Relaxed crystal structures

Pb4Sn2Ta2O13 (Imm2), relaxed in r2SCAN:
{"group": "Imm2", "cell": {"a": 7.53, "b": 7.469, "c": 10.68}, "sites": [["Pb", "4d", 0, 0.2568, 0.123], ["Pb", "4c", 0.2521, 0, 0.8799], ["Sn", "4d", 0, 0.2507, 0.6327], ["Ta", "4c", 0.2502, 0, 0.3818], ["O", "2a", 0, 0, 0.0059], ["O", "2a", 0, 0, 0.7118], ["O", "2a", 0, 0, 0.3291], ["O", "8e", 0.2942, 0.3056, 1.0094], ["O", "2b", 0, 0.5, 0.5565], ["O", "2b", 0, 0.5, 0.9514], ["O", "8e", 0.3053, 0.1883, 0.2624]]}

Pb4Sn2Ta2O13 (C2221), relaxed in r2SCAN:
{"group": "C222_1", "cell": {"a": 10.662, "b": 10.624, "c": 10.639}, "sites": [["Pb", "8c", 0.8877, 0.1208, 0.1247], ["Pb", "8c", 0.6407, 0.13, 0.8706], ["Sn", "8c", 0.1251, 0.1243, 0.8744], ["Ta", "8c", 0.3757, 0.8735, 0.8754], ["O", "4a", 0.7594, 0, 0], ["O", "4a", 0.0437, 0, 0], ["O", "4a", 0.4303, 0, 0], ["O", "8c", 0.7471, 0.3044, 0.9939], ["O", "8c", 0.7461, 0.0019, 0.3001], ["O", "4b", 0, 0.9541, 0.25], ["O", "4b", 0, 0.568, 0.25], ["O", "8c", 0.1943, 0.7537, 0.2571], ["O", "8c", 0.9977, 0.7467, 0.0581]]}

Hf2Sn4Ta2O13 (C2221), relaxed in r2SCAN:
{"group": "C222_1", "cell": {"a": 10.729, "b": 10.658, "c": 10.662}, "sites": [["Sn", "8c", 0.8894, 0.0998, 0.1373], ["Sn", "8c", 0.6593, 0.1437, 0.8734], ["Hf", "8c", 0.1278, 0.1264, 0.8786], ["Ta", "8c", 0.3783, 0.8754, 0.8713], ["O", "4a", 0.7753, 0, 0], ["O", "4a", 0.0409, 0, 0], ["O", "4a", 0.4069, 0, 0], ["O", "8c", 0.7428, 0.3016, 0.9862], ["O", "8c", 0.7526, 0.0067, 0.2874], ["O", "4b", 0, 0.9543, 0.25], ["O", "4b", 0, 0.565, 0.25], ["O", "8c", 0.1954, 0.7592, 0.2614], ["O", "8c", 1.0001, 0.7419, 0.0704]]}

Pb4Sn2Sb2O13 (C2221), relaxed in r2SCAN:
{"group": "C222_1", "cell": {"a": 10.603, "b": 10.601, "c": 10.618}, "sites": [["Pb", "8c", 0.8825, 0.1222, 0.1255], ["Pb", "8c", 0.6298, 0.1292, 0.8738], ["Sn", "8c", 0.1238, 0.1244, 0.8747], ["Sb", "8c", 0.3746, 0.8741, 0.8746], ["O", "4a", 0.753, 0, 0], ["O", "4a", 0.0435, 0, 0], ["O", "4a", 0.4428, 0, 0], ["O", "8c", 0.7493, 0.3027, 0.9955], ["O", "8c", 0.745, 0.0021, 0.3014], ["O", "4b", 0, 0.9526, 0.25], ["O", "4b", 0, 0.5583, 0.25], ["O", "8c", 0.1949, 0.7515, 0.2553], ["O", "8c", 0.9991, 0.7439, 0.0539]]}

BaBi4Sn4O15 (Cmc21), relaxed in r2SCAN:
{"group": "A2_1am", "cell": {"a": 5.732, "b": 5.691, "c": 42.222}, "sites": [["Ba", "4a", 0.2425, 0.2557, 0], ["Bi", "8b", 0.3064, 0.2505, 0.1022], ["Bi", "8b", 0.3789, 0.2084, 0.2206], ["Sn", "8b", 0.2419, 0.7487, 0.0495], ["Sn", "8b", 0.2454, 0.7507, 0.1494], ["O", "4a", 0.2386, 0.7902, 0], ["O", "8b", -0.0083, 0.4959, 0.0443], ["O", "8b", 0.4716, 0.0164, 0.0556], ["O", "8b", 0.2016, 0.6828, 0.098], ["O", "8b", -0.074, 0.561, 0.1461], ["O", "8b", 0.5058, -0.0226, 0.1329], ["O", "8b", 0.2397, 0.8282, 0.1941], ["O", "8b", 0.0718, 0.0291, 0.2494]]}

BaBi4Ti2Sn2O15 (Cmc21), relaxed in r2SCAN:
{"group": "A2_1am", "cell": {"a": 5.688, "b": 5.623, "c": 41.205}, "sites": [["Ba", "4a", 0.2436, 0.2594, 0], ["Bi", "8b", 0.3136, 0.2497, 0.1072], ["Bi", "8b", 0.3652, 0.221, 0.22], ["Sn", "8b", 0.2351, 0.7494, 0.0512], ["Ti", "8b", 0.2658, 0.7446, 0.1528], ["O", "4a", 0.2321, 0.7911, 0], ["O", "8b", 0.0009, 0.4792, 0.046], ["O", "8b", 0.444, 0.0367, 0.058], ["O", "8b", 0.1989, 0.6943, 0.1009], ["O", "8b", 0.9563, 0.5284, 0.1504], ["O", "8b", 0.4884, 0.9864, 0.1404], ["O", "8b", 0.2361, 0.8058, 0.1946], ["O", "8b", 0.0608, 0.0202, 0.2502]]}

Pb4Sn2TaSbO13 (P21), relaxed in r2SCAN:
{"group": "P2_1", "cell": {"a": 7.524, "b": 10.63, "c": 7.493, "beta": 89.91}, "sites": [["Pb", "2a", 0.0104, 0.1206, 0.7565], ["Pb", "2a", 0.7706, 0.8705, 0.003], ["Pb", "2a", 0.7621, 0.8692, 0.5035], ["Pb", "2a", 0.5082, 0.125, 0.764], ["Sn", "2a", 0.2486, 0.8727, -0.0004], ["Sn", "2a", 0.0005, 0.1237, 0.249], ["Sb", "2a", 0.2483, 0.8725, 0.5002], ["Ta", "2a", 0.5025, 0.1224, 0.2483], ["O", "2a", 0.7583, -0.003, 0.7533], ["O", "2a", 0.0427, -0.0026, 0.0443], ["O", "2a", 0.4348, -0.0027, 0.4357], ["O", "2a", 0.0508, 0.9935, 0.4484], ["O", "2a", 0.4405, 0.0046, 0.0528], ["O", "2a", 0.7486, 0.2985, 0.7432], ["O", "2a", 0.7445, 0.6974, 0.746], ["O", "2a", 0.9545, 0.2496, 0.0483], ["O", "2a", 0.5637, 0.2493, 0.4354], ["O", "2a", 0.9481, 0.2536, 0.4456], ["O", "2a", 0.4379, 0.7402, 0.9463], ["O", "2a", 0.7445, 0.056, 0.2563], ["O", "2a", 0.2508, 0.9441, 0.7433]]}

Pb4HfSn2TeO13 (P21), relaxed in r2SCAN:
{"group": "P2_1", "cell": {"a": 7.531, "b": 10.693, "c": 7.542, "beta": 89.96}, "sites": [["Pb", "2a", 0.0067, 0.1216, 0.7677], ["Pb", "2a", 0.7625, 0.8759, 0.012], ["Pb", "2a", 0.7563, 0.8675, 0.5127], ["Pb", "2a", 0.5019, 0.1219, 0.773], ["Sn", "2a", 0.2498, 0.8688, -0.0012], ["Sn", "2a", 0.0003, 0.1206, 0.2464], ["Te", "2a", 0.2477, 0.8694, 0.5004], ["Hf", "2a", 0.5009, 0.1195, 0.2458], ["O", "2a", 0.7555, 0.9992, 0.7601], ["O", "2a", 0.0485, 0.9958, 0.0401], ["O", "2a", 0.4306, 0.9865, 0.4403], ["O", "2a", 0.0582, 0.9872, 0.4464], ["O", "2a", 0.4443, -0.0022, 0.0391], ["O", "2a", 0.7541, 0.2999, 0.7373], ["O", "2a", 0.7528, 0.6971, 0.7412], ["O", "2a", 0.9487, 0.2427, 0.0421], ["O", "2a", 0.571, 0.2516, 0.4385], ["O", "2a", 0.9409, 0.2523, 0.4449], ["O", "2a", 0.4388, 0.7378, 0.959], ["O", "2a", 0.7535, 0.046, 0.2556], ["O", "2a", 0.2454, 0.9361, 0.7376]]}

Pb4Sn2TaAsO13 (P21), relaxed in r2SCAN:
{"group": "P2_1", "cell": {"a": 7.443, "b": 10.517, "c": 7.352, "beta": 89.73}, "sites": [["Pb", "2a", 0.0168, 0.1206, 0.7501], ["Pb", "2a", 0.7649, 0.8713, 0.0003], ["Pb", "2a", 0.7694, 0.8699, 0.4953], ["Pb", "2a", 0.5084, 0.1287, 0.7551], ["Sn", "2a", 0.2495, 0.8728, 0.9995], ["Sn", "2a", -0.0003, 0.1237, 0.2503], ["As", "2a", 0.2477, 0.8715, 0.5011], ["Ta", "2a", 0.5008, 0.1221, 0.2542], ["O", "2a", 0.7598, 0.9997, 0.7466], ["O", "2a", 0.0438, 0.9989, 0.0395], ["O", "2a", 0.4222, 0.9921, 0.4347], ["O", "2a", 0.0603, 0.9874, 0.4475], ["O", "2a", 0.443, 0.0056, 0.049], ["O", "2a", 0.7475, 0.3045, 0.7299], ["O", "2a", 0.7455, 0.6999, 0.7415], ["O", "2a", 0.9533, 0.2476, 0.0431], ["O", "2a", 0.5754, 0.2538, 0.4349], ["O", "2a", 0.9363, 0.2583, 0.4458], ["O", "2a", 0.4385, 0.7383, 0.9492], ["O", "2a", 0.7447, 0.0518, 0.2629], ["O", "2a", 0.2502, 0.9381, 0.7296]]}

Pb4Sn2VSbO13 (P21), relaxed in r2SCANh:
{"group": "P2_1", "cell": {"a": 7.428, "b": 10.509, "c": 7.434, "beta": 90.59}, "sites": [["Pb", "2a", 0.0005, 0.1206, 0.7483], ["Pb", "2a", 0.7618, 0.8613, -0.0102], ["Pb", "2a", 0.742, 0.8585, 0.5008], ["Pb", "2a", 0.4982, 0.1195, 0.7156], ["Sn", "2a", 0.2438, 0.8754, 1.0045], ["Sn", "2a", 0.0069, 0.1249, 0.2506], ["Sb", "2a", 0.2537, 0.8733, 0.502], ["V", "2a", 0.5167, 0.1255, 0.2274], ["O", "2a", 0.7504, 0.9927, 0.7409], ["O", "2a", 0.0366, 0.9979, 0.0468], ["O", "2a", 0.4457, 0.9998, 0.451], ["O", "2a", 0.0559, 0.996, 0.4496], ["O", "2a", 0.4345, 0.0092, 0.0787], ["O", "2a", 0.7457, 0.299, 0.7434], ["O", "2a", 0.7386, 0.7032, 0.7457], ["O", "2a", 0.9567, 0.2512, 0.0495], ["O", "2a", 0.5579, 0.2445, 0.4394], ["O", "2a", 0.9431, 0.2525, 0.4466], ["O", "2a", 0.4393, 0.7439, 0.9288], ["O", "2a", 0.7328, 0.0681, 0.2524], ["O", "2a", 0.2563, 0.9441, 0.7488]]}

Pb4TiSn2TeO13 (P21), relaxed in r2SCANh:
{"group": "P2_1", "cell": {"a": 7.41, "b": 10.536, "c": 7.45, "beta": 90.16}, "sites": [["Pb", "2a", 0.0003, 0.1216, 0.7617], ["Pb", "2a", 0.7555, 0.8661, 0.0007], ["Pb", "2a", 0.7375, 0.863, 0.5055], ["Pb", "2a", 0.4962, 0.1214, 0.7641], ["Sn", "2a", 0.2493, 0.8735, 0.001], ["Sn", "2a", 0.0014, 0.1242, 0.247], ["Te", "2a", 0.2526, 0.8736, 0.5002], ["Ti", "2a", 0.5092, 0.1228, 0.2358], ["O", "2a", 0.7463, 0.9961, 0.7532], ["O", "2a", 0.0436, 0.9988, 0.0405], ["O", "2a", 0.4366, 0.9937, 0.4406], ["O", "2a", 0.0613, 0.9921, 0.4456], ["O", "2a", 0.443, 0.0051, 0.0501], ["O", "2a", 0.7481, 0.3015, 0.7378], ["O", "2a", 0.7443, 0.7009, 0.7453], ["O", "2a", 0.9516, 0.2478, 0.0425], ["O", "2a", 0.5629, 0.2549, 0.4359], ["O", "2a", 0.9382, 0.2565, 0.4445], ["O", "2a", 0.4402, 0.7415, 0.9467], ["O", "2a", 0.7418, 0.0602, 0.2579], ["O", "2a", 0.2511, 0.9422, 0.7391]]}

Pb4Sn2TaSbO13 (C2), relaxed in r2SCANh:
{"group": "C2", "cell": {"a": 10.594, "b": 10.577, "c": 10.603, "beta": 90.11}, "sites": [["Pb", "4c", 0.8805, 0.1215, 0.8793], ["Pb", "4c", 0.8889, 0.8791, 0.6289], ["Pb", "4c", 0.6385, 0.1308, 0.6196], ["Pb", "4c", 0.6294, 0.8709, 0.8727], ["Sn", "4c", 0.1245, 0.1256, 0.6249], ["Sn", "4c", 0.1241, 0.8767, 0.8755], ["Ta", "4c", 0.3755, 0.8758, 0.6254], ["Sb", "4c", 0.3744, 0.1282, 0.8764], ["O", "4c", 0.7555, 0.0007, 0.7498], ["O", "4c", 0.0434, 0, 0.749], ["O", "4c", 0.4358, 0.0006, 0.755], ["O", "4c", 0.7474, 0.3066, 0.7448], ["O", "4c", 0.7487, 0.6991, 0.7558], ["O", "4c", 0.7477, 0.0062, 0.0492], ["O", "4c", 0.7436, 1.0026, 0.4462], ["O", "2a", 0, 0.955, 0], ["O", "2b", 0, 0.0493, 0.5], ["O", "2a", 0, 0.5631, 0], ["O", "2b", 0, 0.4377, 0.5], ["O", "4c", 0.196, 0.7535, 0.0049], ["O", "4c", 0.1912, 0.2487, 0.4915], ["O", "4c", 0.9957, 0.749, 0.8049], ["O", "4c", 1.0026, 0.2593, 0.6927]]}

Pb4Sn2NbAsO13 (C2), relaxed in r2SCANh:
{"group": "C2", "cell": {"a": 10.442, "b": 10.442, "c": 10.469, "beta": 90.38}, "sites": [["Pb", "4c", 0.8697, 0.1215, 0.8879], ["Pb", "4c", 0.8829, 0.874, 0.6314], ["Pb", "4c", 0.6278, 0.1274, 0.624], ["Pb", "4c", 0.6174, 0.8746, 0.8793], ["Sn", "4c", 0.1261, 0.119, 0.6292], ["Sn", "4c", 0.1222, 0.8689, 0.8782], ["Nb", "4c", 0.3749, 0.8705, 0.6259], ["As", "4c", 0.375, 0.1236, 0.8773], ["O", "4c", 0.7467, -0.0023, 0.7529], ["O", "4c", 0.0414, -0.0096, 0.7489], ["O", "4c", 0.4332, -0.0008, 0.7668], ["O", "4c", 0.7461, 0.297, 0.748], ["O", "4c", 0.7558, 0.685, 0.7639], ["O", "4c", 0.7405, 0.0042, 0.051], ["O", "4c", 0.742, -0.0017, 0.4465], ["O", "2a", 0, 0.9522, 0], ["O", "2b", 0, 0.0447, 0.5], ["O", "2a", 0, 0.5613, 0], ["O", "2b", 0, 0.437, 0.5], ["O", "4c", 0.1895, 0.7391, 0.0081], ["O", "4c", 0.19, 0.2453, 0.492], ["O", "4c", 0.9899, 0.7354, 0.811], ["O", "4c", 0.0079, 0.2592, 0.6948]]}

Pb4Sn2TaAsO13 (C2), relaxed in r2SCANh:
{"group": "C2", "cell": {"a": 10.455, "b": 10.436, "c": 10.463, "beta": 90.34}, "sites": [["Pb", "4c", 0.8712, 0.1215, 0.8872], ["Pb", "4c", 0.884, 0.8732, 0.6316], ["Pb", "4c", 0.6313, 0.1282, 0.6213], ["Pb", "4c", 0.6196, 0.8745, 0.8797], ["Sn", "4c", 0.126, 0.1199, 0.6286], ["Sn", "4c", 0.1222, 0.8691, 0.878], ["Ta", "4c", 0.3757, 0.8722, 0.6274], ["As", "4c", 0.3749, 0.1242, 0.8775], ["O", "4c", 0.7482, 0.998, 0.7524], ["O", "4c", 0.0419, 0.9909, 0.749], ["O", "4c", 0.4322, 0.9992, 0.7663], ["O", "4c", 0.7466, 0.2981, 0.7478], ["O", "4c", 0.7558, 0.6856, 0.7639], ["O", "4c", 0.7404, 0.0045, 0.051], ["O", "4c", 0.7419, 0.999, 0.4468], ["O", "2a", 0, 0.9523, 0], ["O", "2b", 0, 0.0448, 0.5], ["O", "2a", 0, 0.5615, 0], ["O", "2b", 0, 0.4366, 0.5], ["O", "4c", 0.1898, 0.7398, 0.008], ["O", "4c", 0.1902, 0.2455, 0.4914], ["O", "4c", 0.9896, 0.7357, 0.8114], ["O", "4c", 0.0077, 0.2591, 0.6956]]}

Pb4Sn2SbAsO13 (C2), relaxed in r2SCAN:
{"group": "C2", "cell": {"a": 10.461, "b": 10.472, "c": 10.489, "beta": 90.15}, "sites": [["Pb", "4c", 0.8757, 0.1215, 0.8819], ["Pb", "4c", 0.8802, 0.8715, 0.628], ["Pb", "4c", 0.6239, 0.1263, 0.6246], ["Pb", "4c", 0.6193, 0.8754, 0.8812], ["Sn", "4c", 0.1253, 0.1193, 0.6278], ["Sn", "4c", 0.1227, 0.8691, 0.8779], ["Sb", "4c", 0.3748, 0.8711, 0.6272], ["As", "4c", 0.374, 0.1243, 0.8773], ["O", "4c", 0.7476, 0.9974, 0.7519], ["O", "4c", 0.0423, 0.9923, 0.7506], ["O", "4c", 0.4415, 0.9988, 0.7602], ["O", "4c", 0.7484, 0.2955, 0.7484], ["O", "4c", 0.7571, 0.6849, 0.7613], ["O", "4c", 0.7375, 0.003, 0.0545], ["O", "4c", 0.7437, 0.9944, 0.4489], ["O", "2a", 0, 0.9511, 0], ["O", "2b", 0, 0.0432, 0.5], ["O", "2a", 0, 0.5587, 0], ["O", "2b", 0, 0.44, 0.5], ["O", "4c", 0.1904, 0.7399, 0.0087], ["O", "4c", 0.1946, 0.2444, 0.4944], ["O", "4c", 0.9919, 0.7333, 0.8115], ["O", "4c", 0.003, 0.2555, 0.6996]]}

Pb4Sn2TaAsO13 (Pmn21), relaxed in r2SCAN:
{"group": "Pmn2_1", "cell": {"a": 7.389, "b": 7.391, "c": 10.53}, "sites": [["Pb", "2a", 0, -0.0091, 0.9969], ["Pb", "2a", 0, 0.4992, -0.001], ["Pb", "4b", 0.241, 0.7559, 0.7456], ["Ta", "2a", 0, 0.4938, 0.4993], ["Sn", "4b", 0.2492, 0.7538, 0.2519], ["As", "2a", 0, -0.0046, 0.501], ["O", "2a", 0, 0.2369, 0.4508], ["O", "2a", 0, 0.2429, 0.833], ["O", "2a", 0, 0.2439, 0.1274], ["O", "2a", 0, 0.7612, 0.1734], ["O", "2a", 0, 0.7584, 0.5591], ["O", "4b", 0.1803, 0.9537, 0.3845], ["O", "4b", 0.1831, 0.0403, 0.6211], ["O", "4b", 0.1893, 0.5499, 0.3771], ["O", "4b", 0.1949, 0.4553, 0.6276]]}

Pb4Sn2TaAsO13 (Pc), relaxed in r2SCAN:
{"group": "Pn", "cell": {"a": 7.384, "b": 7.445, "c": 10.475, "beta": 89.66}, "sites": [["Pb", "2a", -0.0176, 0.0148, -0.0147], ["Pb", "2a", 0, 0.5226, 0], ["Pb", "2a", 0.2454, 0.736, 0.7475], ["Pb", "2a", 0.7474, 0.7304, 0.75], ["Ta", "2a", -0.0105, -0.0001, 0.4996], ["Sn", "2a", -0.0049, 0.5, 0.4964], ["As", "2a", 0.2422, 0.7468, 0.2493], ["Sn", "2a", 0.7454, 0.7495, 0.2469], ["O", "2a", 0.002, 0.2449, 0.4199], ["O", "2a", -0.0151, 0.7551, 0.5688], ["O", "2a", 0.0146, 0.7505, 0.1824], ["O", "2a", 0.975, 0.2497, 0.8154], ["O", "2a", 0.0005, 0.263, 0.1187], ["O", "2a", 0.1813, 0.922, 0.3685], ["O", "2a", 0.7946, 0.9415, 0.3804], ["O", "2a", 0.1971, 0.0554, 0.6136], ["O", "2a", 0.8119, 0.0788, 0.6289], ["O", "2a", 0.1904, 0.5632, 0.3612], ["O", "2a", 0.7884, 0.5477, 0.3744], ["O", "2a", 0.2039, 0.456, 0.62], ["O", "2a", 0.7954, 0.4375, 0.6321]]}
